Relaxed point defects in Ag8Ru8O27 (P-4m2)

Each is one defect in a periodic cell, named by the atoms that it adds and removes. Nearby atoms may have rearranged, and its site needn't be the most stable one. Unless it was free, the lattice is the bulk crystal's, which may come from another functional.

One O vacancy (Ag16O53Ru16), relaxed in r2SCAN:
85
Lattice="-7.1322 -7.1322 0 -7.1329 7.1329 0 0 0 -10.1371" pbc="T T T"
O -9.242 -5.018 -10.125
O -9.286 -2.108 -10.117
O -5.023 -2.114 -10.125
O -12.112 2.11 -10.117
O -4.998 2.15 -10.136
O -7.133 -3.566 -9.691
O -7.133 3.566 -9.534
Ru -8.902 -3.562 -8.892
Ru -5.363 -3.57 -8.891
Ru -8.92 3.562 -8.879
Ru -5.346 3.571 -8.879
Ag -12.382 -0.001 -8.812
Ag -9.016 0.003 -8.812
Ag -5.244 -0.014 -8.794
Ag -1.889 0.015 -8.793
O -10.693 -3.546 -8.327
O -10.705 3.547 -8.327
O -8.576 -4.955 -7.574
O -5.848 -4.866 -7.606
O -8.417 -2.265 -7.606
O -5.688 -2.176 -7.574
O -8.57 2.14 -7.59
O -5.75 2.221 -7.59
O -8.515 4.913 -7.591
O -5.696 4.994 -7.589
O -10.699 0.001 -7.308
O -3.566 0.001 -7.282
O -7.092 -0.006 -7.087
O -0.041 0.007 -7.087
Ru -7.129 1.766 -6.362
Ru -7.137 5.368 -6.362
Ru -7.154 -5.344 -6.34
Ag -10.754 -1.783 -6.256
Ru -7.111 -1.788 -6.34
Ag -10.645 1.785 -6.255
Ag -3.582 -1.791 -6.237
Ag -3.551 1.792 -6.237
O -7.133 3.567 -5.716
O -7.132 -3.566 -5.559
O -12.876 -1.386 -5.075
O -5.714 -1.415 -5.058
O -8.476 -1.319 -5.095
O -12.922 1.32 -5.094
O -5.799 1.339 -5.055
O -8.522 1.387 -5.075
O -1.42 1.415 -5.058
O -10.612 3.557 -5.134
O -3.655 3.577 -5.134
O -8.468 5.794 -5.056
O -10.699 0.001 -4.353
O -3.567 0 -4.387
Ag -8.889 3.533 -3.928
Ag -5.377 3.6 -3.927
Ag -8.847 -3.567 -3.768
Ag -5.419 -3.564 -3.768
Ru -12.497 0.004 -3.783
Ru -8.901 -0.003 -3.783
Ru -5.361 -0.001 -3.776
Ru -1.772 0.001 -3.776
O -7.128 -7.119 -3.025
O -7.138 -0.014 -3.025
O -7.133 3.567 -2.819
O -12.1 -1.443 -2.569
O -9.298 1.445 -2.569
O -9.254 -1.469 -2.548
O -5.022 -1.471 -2.527
O -2.228 -1.33 -2.512
O -4.906 1.331 -2.511
O -12.145 1.469 -2.547
O -2.112 1.472 -2.528
O -10.693 3.569 -1.808
O -3.572 3.564 -1.807
Ag -7.14 -5.031 -1.529
Ag -7.126 -2.104 -1.531
Ru -10.698 -1.79 -1.265
Ru -10.7 1.792 -1.265
Ag -7.142 1.882 -1.325
Ag -7.124 5.251 -1.325
Ru -3.57 -1.772 -1.249
Ru -3.563 1.773 -1.249
O -10.699 0.001 -0.723
O -3.567 0 -0.544
O -12.162 -2.093 0
O -9.236 2.095 0
O -9.268 4.983 0.001
